Relaxed structures from a DFT study of Al(Me-amd)(CH3) adsorbed on Co(0001)

They can include metastable forms and reference structures, such as a clean host or a free molecule. Learned potentials proposed many of the starting structures, and made any amorphous part.

A slab (AlC5Co64H12N2, net moment 102.1 μB), relaxed in rev-vdW-DF2 with the first 32 atoms held:
84
Lattice="9.913 0 0 -4.9565 8.5849 0 0 0 25" pbc="T T F"
Co 0 1.431 6
Co 2.478 1.431 6
Co 4.957 1.431 6
Co 7.435 1.431 6
Co -1.239 3.577 6
Co 1.239 3.577 6
Co 3.717 3.577 6
Co 6.196 3.577 6
Co -2.478 5.723 6
Co 0 5.723 6
Co 2.478 5.723 6
Co 4.957 5.723 6
Co -3.717 7.87 6
Co -1.239 7.87 6
Co 1.239 7.87 6
Co 3.717 7.87 6
Co 1.239 0.715 8.001
Co 3.717 0.715 8.001
Co 6.196 0.715 8.001
Co 8.674 0.715 8.001
Co 0 2.862 8.001
Co 2.478 2.862 8.001
Co 4.957 2.862 8.001
Co 7.435 2.862 8.001
Co -1.239 5.008 8.001
Co 1.239 5.008 8.001
Co 3.717 5.008 8.001
Co 6.196 5.008 8.001
Co -2.478 7.154 8.001
Co 0 7.154 8.001
Co 2.478 7.154 8.001
Co 4.957 7.154 8.001
Co 0.005 1.432 10.025
Co 2.473 1.442 10.01
Co 7.43 1.422 10.035
Co -1.233 3.585 10.015
Co 1.248 3.583 10.038
Co 3.718 3.576 10.028
Co -2.489 5.709 10.048
Co 0.009 5.735 10.041
Co 2.472 5.731 10.027
Co -3.711 7.867 10.035
Co -1.234 7.853 10.014
Co 3.722 7.853 10.024
Co 4.971 1.441 10.078
Co 6.205 3.568 10.06
Co 4.977 5.706 10.053
Co 1.236 7.894 10.062
Co 3.672 0.674 11.921
Co 8.722 0.688 11.941
Co 3.667 5.047 11.945
Co 1.255 0.707 11.978
Co 2.471 2.844 11.983
Co 7.521 2.83 12.005
Co 0.016 2.856 11.96
Co 4.872 2.917 12.048
Co -1.218 5.018 11.962
Co 1.233 5.013 11.982
Co -2.48 7.132 11.977
Co 4.974 7.139 11.97
Co -0.009 7.186 12.001
Co 2.479 7.164 11.97
Co 6.242 0.753 12.118
Co 6.197 4.954 12.089
N 5.783 3.707 13.617
C 6.912 2.836 13.903
Al 4.533 1.343 13.992
N 6.462 1.471 14.091
H 4.235 4.855 14.486
H 8.323 0.525 14.567
H -1.76 4.411 14.681
C 5.189 4.399 14.788
C 7.282 0.597 14.937
H -1.066 2.792 14.894
C 7.911 3.364 14.917
H 1.901 8.168 14.914
H 5.853 5.197 15.157
H 4.997 3.687 15.612
C 3.657 1.19 15.748
H 3.192 0.196 15.843
H 2.849 1.934 15.827
H 7.5 3.32 15.944
H 7.3 0.956 15.981
H 4.349 1.333 16.592

A slab (AlC5Co64H12N2, net moment 103.4 μB), relaxed in rev-vdW-DF2 with the first 32 atoms held:
84
Lattice="9.913 0 0 -4.9565 8.5849 0 0 0 25" pbc="T T F"
Co 0 1.431 6
Co 2.478 1.431 6
Co 4.957 1.431 6
Co 7.435 1.431 6
Co -1.239 3.577 6
Co 1.239 3.577 6
Co 3.717 3.577 6
Co 6.196 3.577 6
Co -2.478 5.723 6
Co 0 5.723 6
Co 2.478 5.723 6
Co 4.957 5.723 6
Co -3.717 7.87 6
Co -1.239 7.87 6
Co 1.239 7.87 6
Co 3.717 7.87 6
Co 1.239 0.715 8.001
Co 3.717 0.715 8.001
Co 6.196 0.715 8.001
Co 8.674 0.715 8.001
Co 0 2.862 8.001
Co 2.478 2.862 8.001
Co 4.957 2.862 8.001
Co 7.435 2.862 8.001
Co -1.239 5.008 8.001
Co 1.239 5.008 8.001
Co 3.717 5.008 8.001
Co 6.196 5.008 8.001
Co -2.478 7.154 8.001
Co 0 7.154 8.001
Co 2.478 7.154 8.001
Co 4.957 7.154 8.001
Co 0.004 1.418 10.033
Co 2.484 1.426 10.043
Co 4.96 1.426 10.03
Co 1.257 3.581 10.01
Co 3.726 3.573 10.038
Co -2.468 5.723 10.039
Co 0.009 5.716 10.037
Co 2.486 5.72 10.04
Co 4.962 5.718 10.033
Co -3.705 7.867 10.043
Co -1.231 7.865 10.04
Co 1.246 7.863 10.031
Co 3.722 7.87 10.041
Co 7.448 1.444 10.068
Co -1.25 3.564 10.052
Co 6.219 3.563 10.064
Co 0.037 2.86 11.931
Co 1.238 0.72 12.003
Co 3.713 0.71 11.981
Co 6.18 0.696 11.95
Co 8.692 0.703 12.007
Co 2.473 2.86 11.985
Co 4.94 2.854 11.964
Co -1.223 5.002 11.979
Co 1.239 4.997 11.982
Co 3.719 5.003 11.981
Co 6.193 5.025 11.966
Co 0.001 7.144 11.982
Co 2.477 7.145 11.968
Co 4.965 7.148 11.973
Co -2.472 7.155 11.987
Co 7.421 2.862 12.141
Al -0.636 2.411 14.167
N 7.323 2.782 14.399
H 6.88 4.819 14.544
N 8.271 0.812 14.772
H 5.461 3.773 14.758
H 2.716 7.355 14.751
C 7.161 1.52 14.91
H 4.454 7.663 14.936
C 6.538 3.868 14.981
H 5.029 1.483 15.068
C 3.457 8.026 15.222
H 0.673 4.173 15.51
C 5.908 1.056 15.574
H 0.876 8.547 15.554
H 1.416 2.575 15.712
C 0.451 3.104 15.659
H 6.676 3.92 16.077
H 3.355 7.954 16.319
H 5.891 1.387 16.627
H -0.064 2.982 16.627

A slab (AlC5Co64H12N2, net moment 102.4 μB), relaxed in rev-vdW-DF2 with the first 32 atoms held:
84
Lattice="9.913 0 0 -4.9565 8.5849 0 0 0 25" pbc="T T F"
Co 0 1.431 6
Co 2.478 1.431 6
Co 4.957 1.431 6
Co 7.435 1.431 6
Co -1.239 3.577 6
Co 1.239 3.577 6
Co 3.717 3.577 6
Co 6.196 3.577 6
Co -2.478 5.723 6
Co 0 5.723 6
Co 2.478 5.723 6
Co 4.957 5.723 6
Co -3.717 7.87 6
Co -1.239 7.87 6
Co 1.239 7.87 6
Co 3.717 7.87 6
Co 1.239 0.715 8.001
Co 3.717 0.715 8.001
Co 6.196 0.715 8.001
Co 8.674 0.715 8.001
Co 0 2.862 8.001
Co 2.478 2.862 8.001
Co 4.957 2.862 8.001
Co 7.435 2.862 8.001
Co -1.239 5.008 8.001
Co 1.239 5.008 8.001
Co 3.717 5.008 8.001
Co 6.196 5.008 8.001
Co -2.478 7.154 8.001
Co 0 7.154 8.001
Co 2.478 7.154 8.001
Co 4.957 7.154 8.001
Co -0.002 1.423 10.03
Co 2.478 1.427 10.021
Co 4.964 1.428 10.03
Co 7.444 1.428 10.038
Co -1.239 3.589 10.045
Co 1.243 3.57 10.02
Co 3.726 3.576 10.034
Co 6.205 3.567 10.015
Co 2.486 5.724 10.031
Co 4.958 5.729 10.016
Co -3.702 7.853 10.048
Co 1.232 7.859 10.04
Co 3.724 7.872 10.04
Co -2.459 5.729 10.076
Co -0.007 5.728 10.062
Co -1.235 7.851 10.062
Co 3.735 0.748 11.943
Co 1.281 5 11.945
Co 6.162 4.985 11.94
Co 1.228 0.732 11.953
Co 6.198 0.71 11.972
Co 8.671 0.71 11.986
Co 0.013 2.838 11.951
Co 2.494 2.866 11.962
Co 4.971 2.87 11.98
Co 7.423 2.862 11.979
Co 3.736 5.009 11.982
Co 4.953 7.138 11.981
Co 2.479 7.153 11.975
Co -1.189 4.972 12.082
Co -0.003 7.148 12.111
Co -2.482 7.212 12.086
N -0.894 5.317 14.03
C -0.672 6.757 14.026
N -2.028 7.291 14.032
Al -2.85 5.508 14.114
H 3.24 0.782 14.465
H 1.055 4.536 14.462
H 1.584 0.168 14.679
H -0.313 3.418 14.68
C 0.002 4.465 14.804
C -2.311 8.496 14.806
H 1.293 6.864 14.919
H 0.412 8.399 14.92
C 0.301 7.315 15.044
H 6.087 3.891 15.848
C 6.167 4.987 15.785
H 5.144 5.393 15.815
H -0.035 4.723 15.879
H -2.111 8.333 15.88
H -0.055 7.11 16.073
H 6.712 5.348 16.672

A slab (AlC5Co64H12N2, net moment 103.3 μB), relaxed in rev-vdW-DF2 with the first 32 atoms held:
84
Lattice="9.913 0 0 -4.9565 8.5849 0 0 0 25" pbc="T T F"
Co 0 1.431 6
Co 2.478 1.431 6
Co 4.957 1.431 6
Co 7.435 1.431 6
Co -1.239 3.577 6
Co 1.239 3.577 6
Co 3.717 3.577 6
Co 6.196 3.577 6
Co -2.478 5.723 6
Co 0 5.723 6
Co 2.478 5.723 6
Co 4.957 5.723 6
Co -3.717 7.87 6
Co -1.239 7.87 6
Co 1.239 7.87 6
Co 3.717 7.87 6
Co 1.239 0.715 8.001
Co 3.717 0.715 8.001
Co 6.196 0.715 8.001
Co 8.674 0.715 8.001
Co 0 2.862 8.001
Co 2.478 2.862 8.001
Co 4.957 2.862 8.001
Co 7.435 2.862 8.001
Co -1.239 5.008 8.001
Co 1.239 5.008 8.001
Co 3.717 5.008 8.001
Co 6.196 5.008 8.001
Co -2.478 7.154 8.001
Co 0 7.154 8.001
Co 2.478 7.154 8.001
Co 4.957 7.154 8.001
Co 0.002 1.427 10.045
Co 2.485 1.424 10.037
Co 4.966 1.428 10.029
Co 7.447 1.424 10.032
Co 1.242 3.556 10.007
Co 3.723 3.574 10.039
Co 6.203 3.571 10.029
Co 2.498 5.731 10.007
Co 4.966 5.721 10.037
Co -3.715 7.869 10.032
Co 3.722 7.87 10.045
Co -1.226 3.59 10.061
Co -2.458 5.709 10.052
Co -0.007 5.728 10.079
Co -1.217 7.86 10.052
Co 1.235 7.852 10.061
Co 1.298 4.974 11.906
Co -2.506 7.17 11.944
Co 1.24 0.718 11.988
Co 3.714 0.732 11.96
Co 6.209 0.725 11.96
Co 8.677 0.714 11.989
Co 7.434 2.846 11.961
Co 0.022 2.864 11.985
Co 2.478 2.863 11.989
Co 4.956 2.862 11.972
Co 3.716 5.008 11.989
Co 6.18 5.003 11.96
Co 2.489 7.135 11.984
Co 4.955 7.153 11.988
Co -1.25 5 12.103
Co 0.002 7.169 12.104
Al 0.634 5.352 14.099
N -1.367 5.23 14.378
N -0.24 7.157 14.374
H 6.092 0.112 14.661
H 4.403 0.661 14.688
H 7.874 3.278 14.668
H 6.569 4.482 14.685
C -1.375 6.528 14.746
C -2.3 4.295 14.997
C 0.122 8.427 14.994
H -2.518 8.235 15.348
H -3.422 6.693 15.351
C -2.451 7.16 15.563
H 1.64 3.729 15.817
C 1.536 4.824 15.768
H 2.551 5.25 15.807
H -2.238 4.34 16.099
H 0.119 8.348 16.096
H -2.235 7.035 16.639
H 0.984 5.16 16.662

A slab (AlC5Co64H12N2, net moment 102.5 μB), relaxed in rev-vdW-DF2 with the first 32 atoms held:
84
Lattice="9.913 0 0 -4.9565 8.5849 0 0 0 25" pbc="T T F"
Co 0 1.431 6
Co 2.478 1.431 6
Co 4.957 1.431 6
Co 7.435 1.431 6
Co -1.239 3.577 6
Co 1.239 3.577 6
Co 3.717 3.577 6
Co 6.196 3.577 6
Co -2.478 5.723 6
Co 0 5.723 6
Co 2.478 5.723 6
Co 4.957 5.723 6
Co -3.717 7.87 6
Co -1.239 7.87 6
Co 1.239 7.87 6
Co 3.717 7.87 6
Co 1.239 0.715 8.001
Co 3.717 0.715 8.001
Co 6.196 0.715 8.001
Co 8.674 0.715 8.001
Co 0 2.862 8.001
Co 2.478 2.862 8.001
Co 4.957 2.862 8.001
Co 7.435 2.862 8.001
Co -1.239 5.008 8.001
Co 1.239 5.008 8.001
Co 3.717 5.008 8.001
Co 6.196 5.008 8.001
Co -2.478 7.154 8.001
Co 0 7.154 8.001
Co 2.478 7.154 8.001
Co 4.957 7.154 8.001
Co 0.017 1.428 10.023
Co 2.483 1.427 10.036
Co 4.955 1.458 10.048
Co 7.451 1.451 10.022
Co 1.243 3.577 10.031
Co 3.73 3.567 10.037
Co -2.485 5.715 10.038
Co -0.006 5.72 10.043
Co 2.471 5.721 10.024
Co 4.971 5.708 10.035
Co -3.71 7.865 10.029
Co -1.232 7.868 10.035
Co 1.236 7.853 10.008
Co 3.719 7.858 10.02
Co -1.253 3.562 10.067
Co 6.219 3.565 10.098
Co 6.222 0.657 11.89
Co 8.702 0.686 11.938
Co 3.659 5.042 11.929
Co 1.263 0.704 11.974
Co 3.735 0.721 11.998
Co 0.028 2.843 11.971
Co 2.468 2.848 11.978
Co -1.233 5.003 11.966
Co 1.222 5.002 11.979
Co 6.152 5.012 12.038
Co -2.471 7.154 11.967
Co -0.001 7.17 12
Co 2.469 7.162 11.97
Co 4.964 7.16 11.955
Co 4.902 2.918 12.1
Co 7.498 2.806 12.224
N 5.633 3.997 13.668
Al 5.274 1.378 13.98
C 6.949 3.586 14.053
N 7.069 2.205 14.168
H 3.824 4.855 14.338
H 8.215 0.548 14.738
C 4.837 4.658 14.726
H -2.299 5.539 14.671
H -0.785 2.073 14.753
H -1.085 4.263 14.892
C 8.148 1.622 14.972
C -2.158 4.488 14.956
H 5.281 5.62 15.027
H 4.745 4.005 15.613
H 3.501 0.761 15.737
C 4.586 0.944 15.772
H 7.923 1.741 16.047
H -2.476 4.357 16.008
H 5.065 0.02 16.137
H 4.782 1.739 16.509
